Relaxed structures: HfSSe on PtSeTe

In the stack, the two sheets are strained by up to about 3% to share a cell.

The stack (Hf13Pt12S13Se25Te12), relaxed in r2SCAN+rVV10:
75
Lattice="13.289 0 0 6.6445 11.5086 0 0 0 23.3516" pbc="T T F"
Se 2.215 0 7.002
Se 8.86 0.001 7.002
Se 5.537 1.919 7.002
Se 12.182 1.918 7.002
Se 2.215 3.836 7.002
Se 8.859 3.837 7.001
Se 5.537 5.754 7.001
Se 12.182 5.754 7.002
Se 8.859 7.672 7.002
Se 15.504 7.672 7.002
Se 5.537 9.59 7.002
Se 12.181 9.591 7.002
Pt 0 -0.001 8.309
Pt 6.645 0 8.311
Pt 3.323 1.918 8.31
Pt 9.966 1.919 8.31
Pt 6.645 3.837 8.31
Pt 13.29 3.837 8.31
Pt 3.322 5.754 8.31
Pt 9.966 5.756 8.31
Pt 6.644 7.672 8.31
Pt 13.289 7.673 8.311
Pt 9.967 9.59 8.311
Pt 16.611 9.59 8.311
Te 11.072 0.002 9.72
Te 1.11 1.916 9.719
Te 7.751 1.921 9.728
Te 4.432 3.835 9.728
Te 11.076 3.84 9.723
Te 7.751 5.755 9.73
Te 14.401 5.754 9.727
Te 4.428 7.671 9.728
Te 11.074 7.671 9.729
Te 7.748 9.587 9.724
Te 14.395 9.592 9.729
Te 11.075 11.506 9.727
Se 7.977 0.463 13.355
Se 4.399 1.353 13.356
Se 14.109 2.238 13.366
Se 10.53 3.118 13.361
Se 6.954 4.005 13.351
Se 3.376 4.894 13.354
Se 13.085 5.777 13.356
Se 9.51 6.661 13.353
Se 5.935 7.547 13.354
Se 15.644 8.432 13.354
Se 12.066 9.319 13.352
Se 8.491 10.205 13.36
Se 18.201 11.086 13.364
Hf 0.31 0.171 14.966
Hf 10.023 1.055 14.966
Hf 6.444 1.941 14.967
Hf 2.865 2.825 14.966
Hf 12.576 3.71 14.966
Hf 8.999 4.596 14.966
Hf 5.421 5.481 14.966
Hf 15.132 6.366 14.967
Hf 11.554 7.252 14.968
Hf 7.976 8.139 14.966
Hf 17.689 9.023 14.967
Hf 14.111 9.908 14.968
Hf 10.532 10.795 14.967
S 2.356 0.76 16.353
S 12.064 1.645 16.354
S 8.487 2.531 16.353
S 4.91 3.417 16.353
S 14.622 4.304 16.352
S 11.043 5.187 16.353
S 7.465 6.071 16.352
S 17.178 6.958 16.353
S 13.599 7.843 16.353
S 10.023 8.727 16.352
S 6.444 9.612 16.354
S 16.155 10.496 16.352
S 12.576 11.384 16.353
